Relaxed structures: C2/m In2Si2O7(010) on P-421m BaSe3(100)

3 cells of In2Si2O7(010) on 3 of BaSe3(100), with [101] along [010]; the film is strained by +4.5% and −3.0% in the plane and −1.1% along its normal. The learned potential PET-MAD placed the film on the substrate, for up to three pairs of terminations. DFT then relaxed up to 6 Å on each side of the interface, with the rest of the substrate held and the rest of the film rigid, and the same atoms of each slab alone.

The interface (21 Ba, 30 In, 105 O, 63 Se and 30 Si atoms), relaxed in r2SCAN+rVV10:
249
Lattice="0 7.3075 0 -12.6858 0 0 0 0 60.48" pbc="T T F"
Se -10.578 2.006 6.897
Se -6.35 2.006 6.897
Se -2.121 2.006 6.897
Se -11.907 3.45 8.195
Se -7.679 3.45 8.195
Se -3.45 3.45 8.195
Ba -12.663 0.088 8.598
Ba -8.434 0.088 8.598
Ba -4.206 0.088 8.598
Se -10.606 4.957 9.591
Se -6.377 4.957 9.591
Se -2.148 4.957 9.591
Se -10.513 1.46 10.677
Se -6.284 1.46 10.677
Se -2.055 1.46 10.677
Ba -12.669 3.712 11.992
Ba -8.441 3.712 11.992
Ba -4.212 3.712 11.992
Se -9.19 0.042 12.074
Se -4.962 0.042 12.074
Se -0.733 0.042 12.074
Se -10.513 5.91 13.418
Se -6.285 5.91 13.418
Se -2.056 5.91 13.418
Se -10.63 2.256 14.277
Se -6.401 2.256 14.277
Se -2.172 2.256 14.277
Ba -8.457 0 15.675
Ba -4.229 0 15.675
Ba 0 0 15.675
Se -11.961 3.654 15.675
Se -7.733 3.654 15.675
Se -3.504 3.654 15.675
Se -10.63 5.051 17.072
Se -6.401 5.051 17.072
Se -2.172 5.051 17.072
Se -10.513 1.397 17.931
Se -6.285 1.397 17.931
Se -2.056 1.397 17.931
Se -9.182 0 19.328
Se -4.953 0 19.328
Se -0.724 0 19.328
Ba -8.457 3.654 19.328
Ba -4.229 3.654 19.328
Ba 0 3.654 19.328
Se -10.513 5.91 20.726
Se -6.285 5.91 20.726
Se -2.056 5.91 20.726
Se -10.63 2.256 21.585
Se -6.401 2.256 21.585
Se -2.172 2.256 21.585
Ba -8.457 0 22.982
Ba -4.229 0 22.982
Ba 0 0 22.982
Se -11.961 3.654 22.982
Se -7.733 3.654 22.982
Se -3.504 3.654 22.982
Se -10.63 5.051 24.38
Se -6.401 5.051 24.38
Se -2.172 5.051 24.38
Se -10.513 1.397 25.238
Se -6.285 1.397 25.238
Se -2.056 1.397 25.238
Ba -8.433 3.664 26.545
Ba -0.046 3.605 26.617
Se -9.21 7.238 26.583
Se -0.649 7.301 26.567
Se -4.914 0.061 26.655
Ba -4.167 3.682 26.678
Se -6.284 5.895 27.901
Se -10.581 5.852 27.976
Se -1.926 5.957 28.025
Se -6.478 2.429 29.069
Se -10.701 2.272 29.236
Se -1.867 2.152 29.309
Ba -8.48 7.254 29.832
Se -3.485 3.604 30.075
Se -7.91 3.882 30.346
Se -11.566 3.493 31.064
Se -2.782 5.676 31.191
Se -6.177 5.481 31.294
Ba -0.079 7.24 31.608
Se -10.099 5.213 31.997
Ba -5.632 2.366 32.352
In -10.647 2.585 33.47
O -8.547 2.703 33.533
In -2.356 4.741 33.513
O -4.722 0.288 33.647
O -0.016 1.673 33.573
O -8.797 6.594 33.615
In -6.707 6.588 33.58
O -0.319 5.439 33.664
O -4.319 3.925 33.801
O -2.353 1.003 34.622
Si -3.704 0.137 34.918
Si -1 1.885 34.867
O -6.444 3.212 34.933
Si -7.884 2.429 34.997
O -1.612 3.407 35.012
Si -12.163 5.126 35.016
Si -9.524 6.905 35.045
O -7.278 0.897 35.051
O -10.03 1.162 35.07
O -11.447 3.646 35.086
Si -5.195 4.222 35.127
O -3.095 5.935 35.12
O -10.94 6.155 35.131
O -5.929 5.671 35.249
O -4.478 0.602 36.297
O -0.212 1.455 36.259
O -8.696 3.008 36.307
O -8.646 6.384 36.346
O -0.338 5.409 36.391
O -4.372 3.911 36.488
In -10.851 2.273 36.677
In -2.326 4.66 36.704
In -6.546 7.115 36.724
In -8.677 4.679 37.626
In -0.224 7.12 37.638
In -4.426 2.202 37.679
O -10.876 0.569 37.967
O -6.481 1.502 37.964
O -2.382 2.955 37.955
O -10.714 3.936 37.959
O -6.649 5.424 37.98
O -2.268 6.381 37.962
Si -10.007 0.125 39.299
O -8.674 1.019 39.301
O -3.694 1.009 39.298
O -0.971 1.03 39.299
Si -7.341 1.915 39.298
Si -1.55 2.561 39.299
O -7.923 3.445 39.298
O -5.199 3.466 39.299
O -0.216 3.455 39.301
Si -11.57 4.351 39.298
Si -5.778 4.997 39.299
O -12.151 5.881 39.298
O -9.428 5.902 39.299
O -4.445 5.891 39.301
Si -3.113 6.787 39.298
O -10.855 0.538 40.643
O -6.493 1.502 40.642
O -2.397 2.974 40.643
O -10.722 3.938 40.642
O -6.626 5.41 40.643
O -2.265 6.374 40.642
In -4.445 2.238 40.937
In -8.674 4.674 40.937
In -0.216 7.109 40.937
In -10.788 2.237 41.921
In -2.33 4.673 41.921
In -6.559 7.109 41.921
O -4.512 0.54 42.219
O -0.152 1.503 42.214
O -8.741 2.976 42.219
O -4.38 3.939 42.214
O -0.284 5.411 42.219
O -8.609 6.375 42.214
Si -3.664 0.125 43.561
O -10.037 1.009 43.56
O -7.313 1.03 43.56
O -2.331 1.019 43.562
Si -0.998 1.915 43.56
Si -7.893 2.561 43.561
O -1.58 3.445 43.56
O -11.542 3.466 43.56
O -6.559 3.455 43.562
Si -5.227 4.351 43.56
Si -12.121 4.997 43.561
O -10.788 5.891 43.562
O -5.809 5.881 43.56
O -3.085 5.902 43.56
Si -9.456 6.787 43.56
O -4.512 0.538 44.904
O -0.15 1.502 44.903
O -8.74 2.974 44.904
O -4.379 3.938 44.903
O -0.283 5.41 44.904
O -8.608 6.374 44.903
In -10.788 2.238 45.199
In -2.331 4.674 45.199
In -6.559 7.109 45.199
In -4.445 2.237 46.182
In -8.673 4.673 46.182
In -0.216 7.109 46.182
O -10.855 0.54 46.48
O -6.495 1.503 46.476
O -2.398 2.976 46.48
O -10.723 3.939 46.476
O -6.627 5.411 46.48
O -2.266 6.375 46.476
Si -10.007 0.125 47.822
O -8.674 1.019 47.823
O -3.694 1.009 47.821
O -0.971 1.03 47.822
Si -7.341 1.915 47.821
Si -1.55 2.561 47.822
O -7.923 3.445 47.821
O -5.199 3.466 47.822
O -0.216 3.455 47.823
Si -11.57 4.351 47.821
Si -5.778 4.997 47.822
O -12.151 5.881 47.821
O -9.428 5.902 47.822
O -4.445 5.891 47.823
Si -3.113 6.787 47.821
O -10.872 0.545 49.147
O -6.477 1.495 49.146
O -2.415 2.981 49.147
O -10.706 3.931 49.146
O -6.643 5.417 49.147
O -2.248 6.367 49.146
In -4.446 2.238 49.487
In -8.674 4.674 49.487
In -0.217 7.11 49.487
In -10.789 2.238 50.385
In -2.331 4.674 50.385
In -6.56 7.11 50.385
O -4.501 0.632 50.864
O -0.163 1.408 50.863
O -8.729 3.068 50.864
O -4.392 3.843 50.863
O -0.272 5.504 50.864
O -8.621 6.279 50.863
O -10.089 0.931 51.945
O -7.261 1.109 51.945
O -1.632 3.367 51.945
O -11.49 3.545 51.945
O -5.861 5.803 51.945
O -3.033 5.981 51.945
Si -3.677 0.161 52.211
Si -0.986 1.881 52.21
Si -7.905 2.596 52.211
Si -5.215 4.317 52.21
Si -12.134 5.032 52.211
Si -9.444 6.753 52.21
O -2.331 1.02 52.472
O -6.559 3.455 52.472
O -10.788 5.891 52.472
In -10.789 2.239 53.44
In -2.332 4.675 53.44
In -6.56 7.11 53.44
O -4.595 0.269 53.568
O -0.067 1.77 53.568
O -8.823 2.704 53.568
O -4.296 4.206 53.568
O -0.366 5.14 53.568
O -8.525 6.641 53.568

The strained slab of C2/m In2Si2O7(010) alone (30 In, 105 O and 30 Si atoms), relaxed in r2SCAN+rVV10:
165
Lattice="0 7.3075 0 -12.6858 0 0 0 0 33.6" pbc="T T F"
O -4.585 0.292 6.793
O -0.067 1.789 6.793
O -8.813 2.728 6.793
O -4.295 4.224 6.793
O -0.356 5.164 6.793
O -8.524 6.66 6.793
In -10.782 2.259 6.915
In -2.326 4.694 6.915
In -6.554 7.13 6.915
O -2.325 1.04 7.9
O -6.554 3.476 7.899
O -10.782 5.912 7.899
Si -3.669 0.179 8.151
Si -0.982 1.903 8.151
Si -7.898 2.615 8.151
Si -5.21 4.339 8.151
Si -12.126 5.05 8.151
Si -9.439 6.774 8.151
O -10.088 0.956 8.412
O -7.249 1.126 8.412
O -1.63 3.392 8.412
O -11.478 3.561 8.412
O -5.859 5.827 8.412
O -3.02 5.997 8.412
O -4.487 0.646 9.506
O -0.164 1.436 9.506
O -8.716 3.082 9.506
O -4.392 3.871 9.506
O -0.259 5.518 9.505
O -8.621 6.307 9.506
In -10.782 2.259 9.975
In -2.325 4.694 9.975
In -6.554 7.13 9.975
In -4.44 2.259 10.87
In -8.668 4.695 10.87
In -0.211 7.13 10.87
O -10.866 0.565 11.214
O -6.472 1.517 11.213
O -2.408 3.001 11.214
O -10.7 3.953 11.213
O -6.637 5.437 11.214
O -2.243 6.389 11.213
Si -10.001 0.146 12.54
O -8.668 1.04 12.541
O -3.688 1.03 12.538
O -0.965 1.051 12.539
Si -7.335 1.936 12.538
Si -1.544 2.582 12.54
O -7.917 3.466 12.538
O -5.193 3.487 12.539
O -0.21 3.476 12.541
Si -11.564 4.372 12.538
Si -5.772 5.018 12.54
O -12.145 5.902 12.538
O -9.422 5.923 12.539
O -4.439 5.912 12.541
Si -3.107 6.808 12.538
O -10.849 0.559 13.883
O -6.487 1.523 13.882
O -2.391 2.995 13.883
O -10.716 3.959 13.882
O -6.62 5.431 13.883
O -2.259 6.395 13.882
In -4.439 2.259 14.177
In -8.668 4.695 14.177
In -0.21 7.13 14.177
In -10.782 2.258 15.161
In -2.324 4.694 15.161
In -6.553 7.13 15.161
O -4.506 0.561 15.459
O -0.146 1.524 15.455
O -8.735 2.997 15.459
O -4.375 3.96 15.455
O -0.278 5.432 15.459
O -8.603 6.396 15.455
Si -3.658 0.146 16.801
O -10.031 1.03 16.8
O -2.325 1.04 16.802
O -7.308 1.051 16.8
Si -0.992 1.936 16.8
Si -7.886 2.582 16.801
O -11.536 3.487 16.8
O -6.553 3.476 16.802
O -1.574 3.466 16.8
Si -5.221 4.372 16.8
Si -12.115 5.018 16.801
O -10.782 5.912 16.802
O -5.803 5.902 16.8
O -3.079 5.923 16.8
Si -9.45 6.808 16.8
O -4.506 0.559 18.145
O -0.144 1.523 18.143
O -8.734 2.995 18.145
O -4.373 3.959 18.143
O -0.277 5.431 18.145
O -8.602 6.395 18.143
In -10.782 2.259 18.439
In -2.325 4.695 18.439
In -6.553 7.13 18.439
In -4.439 2.258 19.422
In -8.667 4.694 19.422
In -0.21 7.13 19.422
O -10.849 0.561 19.72
O -6.489 1.524 19.716
O -2.392 2.997 19.72
O -10.717 3.96 19.716
O -6.62 5.432 19.72
O -2.26 6.396 19.716
Si -10.001 0.146 21.062
O -8.668 1.04 21.064
O -3.688 1.03 21.061
O -0.965 1.051 21.062
Si -7.335 1.936 21.061
Si -1.544 2.582 21.062
O -7.917 3.466 21.061
O -5.193 3.487 21.062
O -0.21 3.476 21.064
Si -11.564 4.372 21.061
Si -5.772 5.018 21.062
O -12.145 5.902 21.061
O -9.422 5.923 21.062
O -4.439 5.912 21.064
Si -3.107 6.808 21.061
O -10.866 0.566 22.387
O -6.471 1.516 22.386
O -2.409 3.002 22.387
O -10.7 3.952 22.386
O -6.637 5.438 22.387
O -2.243 6.388 22.386
In -4.44 2.259 22.727
In -8.668 4.695 22.727
In -0.211 7.131 22.727
In -10.783 2.259 23.625
In -2.325 4.695 23.625
In -6.554 7.131 23.625
O -4.495 0.653 24.104
O -0.157 1.429 24.103
O -8.723 3.089 24.104
O -4.386 3.865 24.103
O -0.266 5.525 24.104
O -8.615 6.3 24.103
O -10.083 0.953 25.186
O -7.255 1.13 25.185
O -1.626 3.388 25.186
O -11.484 3.566 25.185
O -5.855 5.824 25.186
O -3.026 6.002 25.185
Si -3.671 0.181 25.451
Si -0.98 1.902 25.45
Si -7.899 2.617 25.451
Si -5.209 4.338 25.45
Si -12.128 5.053 25.451
Si -9.438 6.774 25.45
O -2.325 1.04 25.712
O -6.553 3.476 25.712
O -10.782 5.912 25.712
In -10.783 2.26 26.68
In -2.325 4.696 26.68
In -6.554 7.131 26.68
O -4.589 0.29 26.808
O -0.061 1.791 26.808
O -8.817 2.725 26.808
O -4.29 4.227 26.808
O -0.36 5.161 26.808
O -8.519 6.662 26.808
